Relaxed structures from a DFT study of these cases:
- an In vacancy with added H near the interface of amorphous HfO2 on amorphous In2O3
- an In vacancy near the interface of amorphous HfO2 on amorphous In2O3

They can include metastable forms and reference structures, such as a clean host or a free molecule. Learned potentials proposed many of the starting structures, and made any amorphous part.

A periodic cell (Hf40In51O158, charge -1), relaxed in r2SCAN:
249
Lattice="11 0 0 0 11 0 0 0 26.2338" pbc="T T T"
O 9.521 7.101 0.24
Hf 7.689 8.095 0.241
O 5.782 9.378 0.295
O 0.001 4.542 0.418
Hf 5.726 5.376 0.359
O 1.02 0.831 0.545
In 1.859 5.62 0.487
O 3.991 6.305 0.478
In 9.794 0.196 0.657
O 7.708 0.839 0.741
O 2.719 3.628 0.982
O 2.715 9.703 1.058
In 4.105 8.203 1.277
In 5.723 0.259 1.428
In 0.745 2.877 1.417
O 3.788 1.235 1.615
O 6.636 6.986 1.602
O 8.65 9.285 1.676
O 9.876 1.936 1.931
In 10.786 8.24 1.85
O 1.647 7.208 1.964
In 7.912 2.837 2.084
O 5.676 4.475 2.13
In 2.094 0.136 2.439
O 6.128 1.913 2.679
In 4.234 3.008 2.729
O 8.382 4.747 2.813
O 1.072 4.724 2.9
O 0.203 10.108 3.001
O 1.354 1.922 3.263
O 4.278 7.514 3.263
O 5.671 10.148 3.294
In 6.652 5.828 3.431
In 7.52 9.154 3.388
In 10.199 5.225 3.63
In 2.423 6.381 3.721
O 10.221 7.373 3.732
In 10.271 1.423 3.969
O 8.248 2.083 4.174
O 3.574 4.473 4.156
O 7.315 7.471 4.458
O 2.656 10.553 4.475
In 6.364 0.914 4.634
In 1.658 3.548 4.645
O 4.368 1.963 4.689
In 4.232 9.043 4.743
O 10.512 3.365 4.821
O 7.993 10.469 4.91
In 0.807 9.508 4.957
O 2.269 7.99 5.16
O 6.519 4.86 5.375
O 1.395 5.516 5.572
In 9.135 7.429 5.62
O 10.764 0.43 5.703
In 8.356 3.488 5.748
O 9.31 5.396 5.651
In 4.86 3.612 5.883
In 3.191 0.821 6.162
O 5.009 10.624 6.16
O 6.698 2.244 6.348
O 1.863 2.487 6.398
O 4.664 7.787 6.417
O 10.454 8.872 6.448
In 9.073 10.463 6.668
In 2.745 6.654 6.906
In 10.923 4.877 7.006
In 6.187 6.285 7.004
O 7.73 7.806 7.086
O 4.287 5.112 7.21
O 9.732 3.148 7.539
In 0.375 1.601 7.581
O 4.205 2.249 7.601
O 1.889 10.945 7.704
O 7.221 10.367 7.801
In 5.926 1.14 7.982
In 5.333 9.087 7.981
O 10.322 6.47 8.146
O 1.716 5 8.22
O 10.007 0.201 8.428
O 1.88 7.798 8.373
O 7.529 5.238 8.505
In 0.628 9.415 8.572
In 3.185 3.693 8.711
O 5.721 7.278 8.858
In 8.602 7.377 8.906
O 4.695 10.732 9.022
O 7.492 9.818 9.16
O 7.131 1.928 9.437
O 1.595 2.203 9.367
In 8.706 3.701 9.438
In 2.871 0.442 9.728
In 0.883 6.288 9.66
O 10.055 8.71 9.697
In 8.56 0.394 10.099
O 4.608 4.219 10.16
O 10.522 4.59 10.194
In 6.266 5.742 10.159
O 1.629 9.972 10.48
O 9.504 2.089 10.817
O 2.822 6.782 10.808
O 8.043 7.162 10.924
In 5.635 2.56 11.118
In 0.43 2.903 11.054
O 7.316 4.046 11.116
O 3.775 1.562 11.255
O 0.388 7.03 11.595
In 9.733 8.326 11.709
In 2.074 8.435 11.796
O 1.954 4.167 11.859
O 8.849 10.297 11.925
In 3.731 5.34 11.954
O 5.591 6.223 12.005
O 6.928 1.314 12.187
In 8.322 2.97 12.573
O 0.854 1.584 12.814
In 0.276 5.463 12.922
In 7.213 7.075 12.912
In 2.89 2.413 13.016
O 10.209 3.773 13.005
O 4.637 3.598 13.08
O 0.241 9.186 13.235
O 6.019 8.826 13.28
In 7.117 10.552 13.253
In 10.277 0.012 13.382
O 9.253 7.196 13.477
O 3.199 8.921 13.467
O 9.155 1.656 14.051
O 3.835 6.022 14.135
O 7.17 3.656 14.321
O 1.497 3.982 14.392
O 3.527 1.054 14.532
O 8.79 9.636 14.63
In 2.178 10.396 14.596
Hf 0.068 2.639 14.66
O 6.339 6.361 14.709
O 0.648 6.488 14.723
Hf 4.627 8.078 14.72
Hf 5.33 4.442 14.835
O 6.784 0.48 15.148
Hf 10.354 8.126 15.072
O 0.433 0.541 15.181
Hf 2.336 5.567 15.523
Hf 7.867 2.283 15.694
O 9.638 3.646 15.733
O 1.168 8.883 15.659
O 3.558 3.928 15.938
O 6.253 8.606 15.936
O 3.833 9.786 15.955
Hf 4.822 0.659 16.152
O 5.839 2.645 16.327
O 9.07 6.578 16.256
O 3.363 7.234 16.304
Hf 8.006 10.122 16.491
O 9.069 0.873 16.616
O 0.856 2.47 16.641
Hf 7.062 6.921 16.614
O 5.669 5.371 16.795
O 9.964 9.355 16.872
Hf 9.332 4.793 17.311
Hf 2.234 8.583 17.311
Hf 0.042 0.783 17.387
O 1.708 5.106 17.389
O 6.178 10.808 17.496
O 3.578 1.177 17.607
O 8.006 3.268 17.557
Hf 2.528 3.164 17.651
O 7.826 8.428 17.847
O 1.425 10.418 17.916
Hf 6.191 3.983 18.054
O 0.64 7.525 18.094
O 7.608 5.643 18.319
O 4.352 3.415 18.586
O 10.572 4.497 18.789
Hf 9.89 8.646 18.811
O 8.44 10.448 18.812
O 10.047 1.588 19.05
O 1.467 1.704 18.974
O 3.162 9.082 19.12
Hf 6.53 9.729 19.121
O 5.808 7.863 19.314
Hf 2.874 0.179 19.367
Hf 1.181 5.865 19.353
O 2.091 3.928 19.64
O 3.117 6.303 19.572
O 9.03 7.224 19.918
O 4.911 10.724 19.95
Hf 0.199 2.956 20.128
O 6.071 4.479 20.13
Hf 7.107 6.429 20.24
O 10.448 9.926 20.256
Hf 8.916 0.618 20.436
Hf 4.048 3.666 20.547
Hf 3.992 7.734 20.46
O 7.165 1.806 20.605
O 0.47 7.447 20.615
O 3.62 1.706 20.817
O 7.158 10.242 21.067
O 0.249 4.923 21.186
O 1.889 10.76 21.202
O 8.403 5.136 21.277
O 9.548 2.5 21.357
O 5.436 6.727 21.475
Hf 5.6 0.774 21.566
Hf 0.808 9.111 21.715
Hf 7.412 3.499 21.837
Hf 9.878 6.527 21.827
O 1.054 2.478 21.993
O 3.158 4.726 21.989
O 7.771 7.585 22.016
O 2.752 8.11 22.005
O 5.337 2.841 22.179
O 9.297 0.129 22.394
O 9.984 8.522 22.63
O 4.225 10.913 22.744
Hf 2.449 1.073 22.811
Hf 8.029 9.556 22.894
Hf 1.285 4.44 23.012
O 6.41 4.814 23.158
O 0.673 6.477 23.156
Hf 10.196 1.799 23.302
Hf 6.4 6.834 23.364
O 6.753 0.328 23.53
O 8.164 2.772 23.522
Hf 4.406 4.396 23.629
O 6.124 8.856 23.631
O 0.79 0.604 23.828
O 2.966 2.818 23.814
O 1.126 9.046 23.802
O 9.26 6.254 23.887
O 4.486 6.454 23.892
O 10.723 3.666 24.014
Hf 2.578 7.315 23.958
O 2.47 5.215 24.512
Hf 4.995 10.293 24.55
Hf 10.451 7.858 24.669
O 8.553 8.985 24.799
O 3.122 0.438 24.857
O 3.483 8.898 24.926
O 9.339 1.139 25.047
Hf 7.405 1.768 25.121
In 9.392 4.779 25.385
O 6.882 6.543 25.357
O 5.011 3.829 25.48
Hf 1.719 10.132 25.516
O 5.475 1.072 25.624
O 1.252 7.329 25.576
In 3.559 2.219 25.888
O 7.776 3.629 26.196
O 10.845 9.469 26.229

A periodic cell (Hf40In51O158, net moment 1 μB), relaxed in r2SCAN:
249
Lattice="11 0 0 0 11 0 0 0 26.2338" pbc="T T T"
O 10.925 9.56 0.042
Hf 5.373 5.64 0.198
O 5.886 9.585 0.205
O 9.526 7.257 0.305
Hf 7.725 8.282 0.255
O 10.96 4.655 0.436
O 1.109 0.917 0.538
In 9.833 0.292 0.625
O 7.745 0.95 0.726
O 3.791 6.694 0.654
In 1.724 5.843 0.848
O 2.72 3.809 0.981
O 2.862 9.786 1.135
In 5.746 0.477 1.349
In 0.777 2.963 1.349
O 3.8 1.409 1.575
In 4.426 8.486 1.63
O 8.702 9.473 1.694
O 6.515 7.545 1.827
O 9.927 2.052 1.852
In 7.965 2.976 1.989
O 5.557 4.824 2.002
In 10.699 8.487 1.98
O 1.501 7.479 2.261
In 2.171 0.256 2.461
O 6.115 2.184 2.587
In 4.213 3.256 2.64
O 1.047 4.937 2.857
O 8.251 4.853 2.946
O 0.232 10.323 3.112
O 5.625 10.255 3.101
O 1.389 2.069 3.248
In 7.437 9.189 3.335
In 6.516 6.05 3.423
In 10.144 5.426 3.565
O 4.29 7.674 3.604
O 9.932 7.532 3.734
In 10.304 1.512 3.884
In 2.41 6.631 3.928
O 8.275 2.127 4.041
O 3.53 4.701 4.151
In 6.349 1.064 4.471
O 2.715 10.63 4.475
O 4.297 2.206 4.555
In 1.631 3.732 4.589
O 7.119 7.644 4.639
O 10.483 3.539 4.684
O 7.935 10.544 4.829
In 4.3 9.166 5.124
In 0.866 9.735 5.101
O 6.428 5.093 5.361
In 8.298 3.659 5.497
O 2.31 8.178 5.504
O 1.343 5.681 5.603
O 10.699 0.554 5.67
O 9.254 5.543 5.659
In 8.993 7.576 5.678
In 4.82 3.813 5.816
In 3.2 1.032 6.013
O 5.113 10.974 5.973
O 6.672 2.473 6.16
O 1.819 2.667 6.39
O 10.403 8.97 6.456
In 8.977 10.601 6.605
In 10.83 4.918 6.943
In 6.085 6.502 6.989
O 4.724 8.153 6.977
In 2.669 6.788 7.143
O 4.252 5.296 7.245
O 9.686 3.079 7.301
O 7.679 7.941 7.293
In 0.355 1.614 7.478
O 4.211 2.381 7.454
O 1.88 10.928 7.463
In 5.97 1.224 7.686
O 7.436 10.733 7.992
O 1.603 5.027 8.179
O 10.257 6.521 8.169
O 10.146 0.154 8.381
O 7.493 4.977 8.399
In 0.371 9.251 8.513
In 2.988 3.61 8.558
In 5.949 9.138 8.649
O 1.742 7.711 8.742
O 4.701 10.894 8.914
In 8.43 6.995 9.019
In 8.598 3.309 9.13
O 6.099 7.057 9.198
O 1.512 2.168 9.346
In 2.689 0.329 9.438
O 6.633 2.338 9.414
In 0.628 6.006 9.739
O 9.628 8.865 9.662
O 10.269 4.321 9.901
In 6.027 5.001 9.894
In 8.689 10.826 9.956
O 4.142 4.285 10.169
O 1.377 10.019 10.347
O 6.768 10.038 10.488
In 5.68 0.872 10.702
O 9.19 1.875 10.674
O 3.585 7.404 10.883
O 8.521 6.84 11.038
In 0.196 2.847 11.057
O 3.665 0.992 11.196
O 1.499 4.641 11.43
O 0.609 7.124 11.527
O 7.023 4.548 11.679
In 9.833 8.301 11.74
O 4.365 6.853 11.809
In 2.004 8.724 11.8
In 3.442 4.783 12.065
O 9.028 10.226 12.051
O 6.742 1.123 12.435
In 8.083 2.799 12.435
O 0.91 1.633 12.733
In 7.517 6.374 12.742
O 10.067 3.727 12.828
In 3.013 1.778 12.963
In 0.097 5.522 12.994
O 6.313 8.293 12.979
O 4.398 3.286 13.148
In 7.161 10.185 13.151
O 0.431 9.192 13.262
O 3.313 8.893 13.428
O 9.477 6.988 13.479
In 10.278 10.889 13.586
O 9.214 1.624 14.011
O 3.82 5.711 13.988
O 1.441 4.038 14.173
Hf 4.745 7.628 14.184
O 7.136 3.402 14.29
O 6.33 6.006 14.419
O 3.68 0.694 14.546
Hf 0.088 2.647 14.58
O 8.876 9.427 14.688
Hf 5.29 4.108 14.828
O 0.655 6.393 14.846
In 2.221 10.16 14.752
O 6.901 0.265 15.139
O 0.569 0.53 15.165
Hf 10.347 7.945 15.248
Hf 2.343 5.463 15.53
O 5.93 8.329 15.6
Hf 7.911 2.126 15.654
O 9.651 3.612 15.681
O 1.113 8.794 15.81
O 3.496 3.746 15.901
O 3.344 7.168 16.059
O 8.985 6.469 16.17
Hf 4.863 0.517 16.26
O 5.842 2.51 16.304
Hf 6.956 6.837 16.435
O 3.625 9.867 16.428
Hf 8.087 10.041 16.545
O 9.198 0.749 16.609
O 0.895 2.493 16.578
O 5.662 5.239 16.657
O 9.859 9 17.002
Hf 9.309 4.736 17.285
Hf 2.412 8.491 17.334
Hf 0.143 0.807 17.415
O 1.812 5.068 17.418
O 8.015 3.186 17.507
O 6.284 10.785 17.51
O 7.39 8.377 17.636
O 3.606 1.192 17.666
Hf 2.564 3.091 17.671
Hf 6.231 3.955 18.041
O 0.753 7.415 18.139
O 1.282 10.265 18.087
O 7.565 5.622 18.256
O 4.381 3.474 18.562
O 10.592 4.478 18.749
O 8.53 10.244 18.833
O 1.471 1.656 18.947
O 10.057 1.566 19.018
Hf 10.229 8.638 18.994
Hf 6.559 9.653 19.135
O 3.17 8.976 19.243
Hf 2.891 0.098 19.388
Hf 1.238 5.82 19.366
O 5.795 7.851 19.525
O 3.186 6.223 19.643
O 2.106 3.869 19.651
O 9.046 7.287 19.844
O 4.943 10.725 19.892
Hf 0.208 2.949 20.115
O 6.122 4.484 20.109
Hf 7.135 6.426 20.247
Hf 8.94 0.576 20.415
O 10.523 10.011 20.428
Hf 4.074 3.677 20.53
O 7.197 1.811 20.565
O 0.476 7.546 20.635
Hf 4.014 7.636 20.62
O 3.652 1.704 20.783
O 7.181 10.254 21.051
O 0.286 4.981 21.164
O 1.987 10.729 21.237
O 9.574 2.507 21.314
O 8.442 5.167 21.291
Hf 5.617 0.784 21.51
O 5.49 6.626 21.642
Hf 7.456 3.497 21.811
Hf 9.882 6.597 21.859
Hf 0.879 9.147 21.86
O 1.081 2.503 21.977
O 3.2 4.747 21.969
O 7.827 7.615 21.984
O 5.374 2.87 22.139
O 2.763 8.016 22.156
O 9.267 0.183 22.39
O 10.014 8.571 22.702
O 4.273 10.938 22.721
Hf 2.504 1.103 22.808
Hf 8.038 9.597 22.899
Hf 1.311 4.497 23.009
O 6.508 4.772 23.244
Hf 10.247 1.805 23.258
O 0.543 6.468 23.26
O 6.789 0.32 23.507
O 8.232 2.77 23.472
Hf 6.628 6.781 23.467
Hf 4.456 4.434 23.589
O 0.824 0.565 23.735
O 6.19 8.817 23.656
O 2.999 2.86 23.804
O 9.063 6.339 23.909
O 1.173 9.018 23.924
O 10.76 3.681 24.002
Hf 2.657 7.329 24.146
O 4.686 6.415 24.214
O 2.541 5.269 24.429
Hf 5.066 10.331 24.541
O 3.155 0.483 24.846
Hf 10.466 7.915 24.755
O 8.602 9.101 24.831
O 3.553 8.966 24.938
O 9.401 1.148 25.005
Hf 7.464 1.801 25.079
In 9.413 4.784 25.309
O 5.498 1.206 25.538
O 4.945 3.933 25.504
O 6.908 6.633 25.57
Hf 1.837 10.153 25.603
O 1.259 7.332 25.676
In 3.535 2.306 25.864
O 7.896 3.595 26.127

A periodic cell (Hf40In51O158, net moment 1 μB), relaxed in r2SCAN:
249
Lattice="11 0 0 0 11 0 0 0 26.2338" pbc="T T T"
O 7.776 3.705 0.005
O 9.538 7.107 0.22
Hf 7.686 8.121 0.232
O 5.809 9.389 0.298
Hf 5.794 5.359 0.377
In 1.901 5.634 0.44
O 0.041 4.563 0.458
O 4.054 6.3 0.461
O 1.032 0.853 0.563
In 9.8 0.222 0.656
O 7.71 0.911 0.782
O 2.75 3.653 0.995
O 2.719 9.726 1.045
In 4.095 8.217 1.233
In 5.737 0.281 1.455
In 0.785 2.901 1.465
O 3.804 1.25 1.621
O 6.746 6.953 1.618
O 8.666 9.306 1.659
In 10.809 8.227 1.817
O 9.903 1.955 1.933
O 1.68 7.203 1.918
In 7.924 2.821 2.149
O 5.684 4.478 2.161
In 2.133 0.13 2.459
O 6.114 1.932 2.752
In 4.211 3.017 2.759
O 1.144 4.729 2.979
O 8.424 4.693 2.956
O 0.23 10.092 2.981
O 4.326 7.526 3.199
O 1.426 1.926 3.294
In 7.498 9.098 3.338
O 5.694 10.139 3.281
In 6.676 5.805 3.46
In 2.517 6.353 3.643
In 10.275 5.2 3.729
O 10.237 7.357 3.704
In 10.315 1.37 3.929
O 8.263 1.962 4.223
O 3.602 4.489 4.213
O 7.31 7.459 4.487
O 2.703 10.459 4.472
In 6.347 0.849 4.662
O 4.299 1.953 4.733
O 10.515 3.293 4.761
In 1.67 3.528 4.752
In 4.289 8.918 4.83
In 0.856 9.426 4.912
O 7.97 10.346 4.926
O 2.26 7.877 5.108
O 6.658 4.814 5.405
In 9.153 7.411 5.549
O 10.857 0.37 5.634
In 8.426 3.445 5.725
O 1.315 5.406 5.724
In 5.037 3.543 5.825
O 9.456 5.394 5.806
O 5.027 10.619 6.079
In 3.155 0.722 6.153
O 4.66 7.353 6.175
O 6.629 2.118 6.437
O 1.955 2.461 6.521
O 10.514 8.814 6.454
In 9.142 10.448 6.553
In 2.863 6.394 6.779
In 6.248 6.327 7.016
O 7.925 7.566 7.158
O 4.37 4.776 7.29
In 10.908 4.974 7.337
O 9.751 3.115 7.452
In 0.368 1.528 7.567
O 1.738 10.77 7.663
O 7.278 9.931 7.811
In 5.812 0.534 7.914
O 4.04 1.645 8.051
O 9.742 0.393 8.245
O 1.854 4.989 8.31
O 2.345 7.759 8.274
O 7.654 5.17 8.524
O 10.737 6.823 8.463
In 0.655 9.006 8.478
In 3.188 3.467 8.611
O 5.58 6.993 8.939
In 8.727 7.221 8.986
O 7.487 9.466 9.05
O 4.6 10.216 9.225
In 8.665 3.405 9.295
O 7.022 1.43 9.389
O 1.502 2.114 9.399
In 4.047 8.26 9.367
In 2.843 0.364 9.565
O 9.895 9.103 9.722
O 10.482 4.455 9.799
In 8.693 0.144 10.045
In 1.149 6.005 9.954
In 6.246 5.433 10.109
O 4.513 4.035 10.202
O 1.78 9.694 10.308
O 9.475 1.958 10.793
In 5.619 2.244 10.842
O 7.263 3.739 10.899
O 3.086 7.068 10.916
In 0.369 2.958 11.041
O 8.136 7.122 10.967
O 3.756 1.359 11.218
O 1.734 4.622 11.576
O 0.404 7.086 11.586
In 9.72 8.37 11.715
In 3.734 5.299 11.982
O 5.717 5.941 12.015
In 1.956 8.533 11.998
O 8.727 10.278 12.009
O 6.743 1.329 12.334
In 8.235 2.888 12.508
O 0.946 1.734 12.792
O 10.134 3.809 12.828
In 7.215 7.016 12.902
In 3.005 2.173 12.969
In 0.04 5.6 13.05
O 4.431 3.619 13.169
O 5.974 8.742 13.23
O 0.207 9.231 13.207
In 6.962 10.524 13.26
O 9.303 7.145 13.484
In 10.128 10.962 13.529
O 3.193 9.017 13.558
O 9.17 1.717 14.026
O 3.833 6.101 14.119
O 7.131 3.664 14.263
O 1.402 4.144 14.286
O 3.596 1.003 14.578
Hf 0.085 2.706 14.591
O 6.354 6.377 14.724
O 8.775 9.592 14.674
In 2.175 10.448 14.734
Hf 5.308 4.459 14.825
O 0.628 6.576 14.79
Hf 4.598 8.091 14.766
O 0.423 0.593 15.134
O 6.802 0.485 15.168
Hf 10.321 8.136 15.187
Hf 2.321 5.594 15.511
Hf 7.862 2.33 15.661
O 9.636 3.725 15.661
O 1.132 8.925 15.69
O 3.513 3.959 15.92
O 6.221 8.643 15.935
O 3.805 9.804 16.071
Hf 4.846 0.681 16.221
O 5.833 2.677 16.313
O 9.065 6.64 16.268
O 3.336 7.257 16.31
Hf 8.003 10.176 16.536
O 9.075 0.925 16.59
O 0.867 2.51 16.575
Hf 7.038 6.962 16.63
O 5.644 5.398 16.789
O 9.966 9.428 16.917
Hf 9.335 4.828 17.288
Hf 2.234 8.619 17.341
Hf 0.038 0.852 17.398
O 1.674 5.14 17.373
O 8.008 3.311 17.509
O 6.192 10.846 17.533
O 3.584 1.234 17.634
Hf 2.512 3.213 17.654
O 7.817 8.471 17.842
O 1.428 10.479 17.895
Hf 6.19 4.022 18.051
O 0.61 7.559 18.078
O 7.606 5.673 18.306
O 4.339 3.486 18.57
O 10.555 4.525 18.776
Hf 9.899 8.686 18.848
O 8.433 10.49 18.822
O 1.443 1.759 18.946
O 10.031 1.636 19.048
O 3.125 9.133 19.143
Hf 6.531 9.749 19.156
Hf 1.16 5.905 19.346
O 5.795 7.884 19.287
Hf 2.864 0.224 19.381
O 3.088 6.367 19.539
O 2.081 3.974 19.637
O 8.998 7.274 19.922
O 4.903 10.738 19.966
Hf 0.185 3.003 20.138
O 6.07 4.509 20.122
Hf 7.098 6.455 20.248
O 10.448 9.986 20.268
Hf 8.91 0.66 20.45
Hf 4.047 3.7 20.544
Hf 3.982 7.771 20.453
O 7.158 1.841 20.608
O 0.437 7.504 20.586
O 3.617 1.744 20.802
O 7.162 10.276 21.078
O 0.237 4.967 21.174
O 1.873 10.817 21.205
O 8.4 5.168 21.269
O 9.541 2.541 21.367
O 5.429 6.773 21.461
Hf 5.597 0.809 21.581
Hf 0.808 9.153 21.716
Hf 7.409 3.535 21.846
Hf 9.864 6.568 21.832
O 1.051 2.526 21.993
O 3.158 4.761 21.981
O 7.766 7.612 22.027
O 2.742 8.156 21.987
O 5.33 2.877 22.176
O 9.29 0.175 22.408
O 9.981 8.565 22.624
O 4.213 10.953 22.748
Hf 2.439 1.118 22.826
Hf 8.029 9.597 22.908
Hf 1.28 4.482 23.006
O 6.4 4.86 23.14
O 0.687 6.527 23.126
Hf 10.182 1.849 23.323
Hf 6.381 6.878 23.367
O 6.74 0.378 23.53
O 8.152 2.817 23.538
Hf 4.403 4.432 23.63
O 6.125 8.9 23.63
O 0.781 0.662 23.847
O 2.968 2.857 23.818
O 1.132 9.101 23.794
O 9.285 6.286 23.887
O 4.468 6.496 23.862
Hf 2.577 7.364 23.943
O 10.725 3.718 24.027
O 2.472 5.251 24.505
Hf 4.998 10.334 24.553
Hf 10.459 7.901 24.658
O 8.563 9.019 24.8
O 3.126 0.479 24.86
O 3.49 8.931 24.926
O 9.318 1.184 25.064
Hf 7.395 1.84 25.152
O 6.875 6.577 25.347
In 9.425 4.851 25.439
O 5.049 3.837 25.465
Hf 1.719 10.179 25.524
O 5.487 1.09 25.646
O 1.256 7.359 25.555
In 3.58 2.246 25.898
O 10.846 9.495 26.218

A periodic cell (Hf40In51O158, net moment 1 μB), relaxed in r2SCAN:
249
Lattice="11 0 0 0 11 0 0 0 26.2338" pbc="T T T"
O 10.874 9.496 0.019
O 9.52 7.134 0.236
Hf 7.705 8.146 0.209
O 5.885 9.467 0.178
Hf 5.554 5.507 0.319
O 10.992 4.572 0.423
O 3.887 6.493 0.548
O 1.048 0.844 0.577
In 1.813 5.698 0.59
In 9.829 0.242 0.663
O 7.731 0.854 0.748
O 2.713 3.689 1.005
O 2.809 9.688 1.126
In 5.722 0.331 1.376
In 0.751 2.912 1.423
In 4.377 8.328 1.494
O 3.782 1.296 1.62
O 6.462 7.189 1.624
O 8.646 9.297 1.687
O 9.861 2.006 1.935
In 10.728 8.323 1.9
In 7.887 2.919 2.069
O 5.624 4.544 2.073
O 1.515 7.252 2.059
In 2.104 0.163 2.463
O 6.128 1.925 2.699
In 4.22 3.057 2.745
O 1.022 4.765 2.932
O 8.277 4.841 2.858
O 5.444 9.908 2.982
O 0.202 10.171 3.055
O 1.33 1.965 3.285
In 7.389 9.194 3.314
In 6.49 5.924 3.423
O 4.257 7.391 3.425
In 10.13 5.285 3.627
O 10.097 7.408 3.721
In 2.341 6.438 3.774
In 10.233 1.522 3.964
O 8.223 2.212 4.199
O 3.542 4.506 4.192
O 7.173 7.557 4.482
O 2.651 10.631 4.521
In 6.381 1.064 4.7
O 4.394 2.037 4.727
In 1.625 3.595 4.663
In 4.17 9.06 4.758
O 7.903 10.531 4.814
O 10.471 3.478 4.858
In 0.786 9.674 5.056
O 2.197 8.079 5.228
O 6.465 4.984 5.4
In 9.037 7.58 5.536
O 1.375 5.582 5.617
O 10.632 0.534 5.711
O 9.268 5.55 5.75
In 8.329 3.618 5.772
In 4.82 3.725 5.916
O 5.12 10.638 5.976
In 3.264 0.855 6.223
O 6.703 2.379 6.413
O 1.881 2.532 6.405
O 4.589 7.915 6.524
O 10.355 8.979 6.466
In 8.915 10.564 6.662
In 2.697 6.745 6.934
In 10.877 5.002 7.035
In 6.134 6.452 6.959
O 7.701 8.07 7.063
O 4.27 5.254 7.279
In 0.337 1.698 7.528
O 4.219 2.366 7.585
O 9.684 3.284 7.561
O 1.814 10.961 7.628
In 5.637 9.349 7.795
In 5.995 1.361 8.145
O 7.361 10.723 8.07
O 1.676 5.046 8.218
O 10.356 6.598 8.347
O 1.452 7.741 8.347
O 10.044 0.298 8.392
O 7.462 5.414 8.541
In 0.387 9.53 8.585
In 3.119 3.705 8.708
O 4.572 10.874 8.725
In 8.445 7.416 8.921
O 5.937 7.577 8.861
O 1.527 2.26 9.358
O 6.838 2.55 9.543
In 8.566 3.782 9.471
In 2.811 0.471 9.646
O 9.572 9.084 9.691
In 0.953 6.083 9.866
In 8.591 0.125 10.009
In 6.017 5.91 10.087
O 4.464 4.369 10.197
O 10.358 4.59 10.195
O 1.53 10.014 10.372
O 9.339 2.035 10.739
O 2.794 6.932 10.737
O 6.594 10.896 10.806
O 7.974 7.202 10.953
In 0.318 2.893 11.071
O 3.666 1.649 11.188
In 5.504 2.727 11.191
O 7.347 4.436 11.462
O 0.23 7.189 11.477
O 1.645 4.574 11.619
In 9.54 8.364 11.771
In 1.944 8.521 11.752
In 3.58 5.42 11.976
O 5.407 6.441 11.959
O 8.884 10.339 12.071
O 6.707 1.582 12.434
In 8.342 2.905 12.541
O 0.863 1.58 12.759
In 7.349 6.282 12.762
In 0.023 5.592 12.855
O 4.546 3.606 13.046
O 10.221 3.744 12.99
In 6.908 10.577 12.955
In 2.892 2.272 13.075
O 0.403 9.192 13.235
O 9.308 6.949 13.433
O 6.097 8.724 13.382
O 3.235 8.81 13.387
In 10.256 10.896 13.542
O 9.21 1.624 14.046
O 3.784 5.938 14.1
O 1.655 3.81 14.257
O 7.219 3.599 14.368
O 3.6 0.858 14.458
Hf 0.124 2.603 14.624
O 6.309 6.18 14.596
Hf 4.591 7.885 14.567
In 2.176 10.244 14.56
O 0.669 6.33 14.718
O 9.008 9.425 14.666
Hf 5.34 4.256 14.863
O 6.877 0.336 15.039
O 0.523 0.511 15.184
Hf 10.384 7.962 15.189
Hf 2.34 5.435 15.497
O 6.379 8.531 15.572
Hf 7.913 2.137 15.665
O 9.69 3.544 15.744
O 1.162 8.798 15.718
O 3.584 3.8 15.934
O 3.835 9.651 15.969
Hf 4.864 0.538 16.12
O 9.078 6.4 16.195
O 5.853 2.515 16.265
O 3.4 7.108 16.26
Hf 8.043 9.962 16.419
Hf 7.105 6.77 16.469
O 9.146 0.705 16.596
O 0.914 2.451 16.621
O 5.705 5.256 16.75
O 9.854 8.942 16.973
Hf 9.347 4.668 17.327
Hf 2.387 8.539 17.289
Hf 0.109 0.783 17.402
O 1.779 5.013 17.391
O 6.249 10.758 17.419
O 3.567 1.05 17.545
O 8.02 3.138 17.545
Hf 2.585 3.074 17.662
O 7.393 8.35 17.653
O 1.316 10.277 18.016
Hf 6.238 3.899 18.061
O 0.824 7.424 18.091
O 7.63 5.578 18.271
O 4.415 3.294 18.585
O 10.622 4.45 18.784
O 8.533 10.226 18.824
O 1.501 1.641 18.962
O 10.068 1.557 19.024
Hf 10.221 8.61 18.964
O 3.236 9.019 19.142
Hf 6.562 9.698 19.092
Hf 1.267 5.801 19.338
Hf 2.91 0.121 19.395
O 5.828 7.893 19.512
O 2.139 3.861 19.636
O 3.208 6.206 19.616
O 9.057 7.267 19.831
O 4.96 10.773 19.878
Hf 0.233 2.923 20.134
O 6.109 4.467 20.091
Hf 7.144 6.419 20.218
Hf 8.946 0.558 20.417
O 10.541 9.992 20.381
Hf 4.087 3.661 20.542
Hf 4.032 7.651 20.546
O 7.208 1.802 20.574
O 0.484 7.513 20.567
O 3.641 1.694 20.813
O 7.179 10.253 21.044
O 0.303 4.944 21.162
O 1.982 10.715 21.228
O 9.588 2.48 21.331
O 8.443 5.14 21.259
Hf 5.624 0.778 21.528
O 5.472 6.6 21.54
Hf 7.463 3.482 21.823
Hf 9.9 6.547 21.83
Hf 0.878 9.115 21.809
O 1.093 2.482 21.992
O 3.189 4.709 21.996
O 7.812 7.575 21.972
O 5.377 2.846 22.142
O 2.779 8.051 22.069
O 9.277 0.145 22.391
O 10.011 8.53 22.647
O 4.268 10.928 22.732
Hf 2.493 1.076 22.827
Hf 8.03 9.563 22.88
Hf 1.31 4.458 23.017
O 6.481 4.764 23.203
O 0.655 6.486 23.169
Hf 10.231 1.787 23.287
Hf 6.511 6.785 23.384
O 6.786 0.297 23.533
O 8.203 2.739 23.495
Hf 4.451 4.394 23.62
O 6.147 8.814 23.592
O 0.813 0.578 23.777
O 3.007 2.819 23.828
O 9.213 6.273 23.869
O 1.162 9.033 23.861
O 10.74 3.671 23.997
O 4.586 6.42 24.012
Hf 2.638 7.303 24.042
O 2.493 5.226 24.506
Hf 5.044 10.293 24.539
Hf 10.466 7.873 24.69
O 8.571 9.004 24.791
O 3.139 0.434 24.878
O 3.529 8.915 24.915
O 9.388 1.129 25.04
Hf 7.452 1.76 25.115
In 9.398 4.778 25.36
O 6.914 6.532 25.42
O 4.976 3.89 25.512
O 5.488 1.137 25.591
O 1.266 7.342 25.603
Hf 1.8 10.089 25.591
In 3.55 2.252 25.895
O 7.852 3.573 26.176
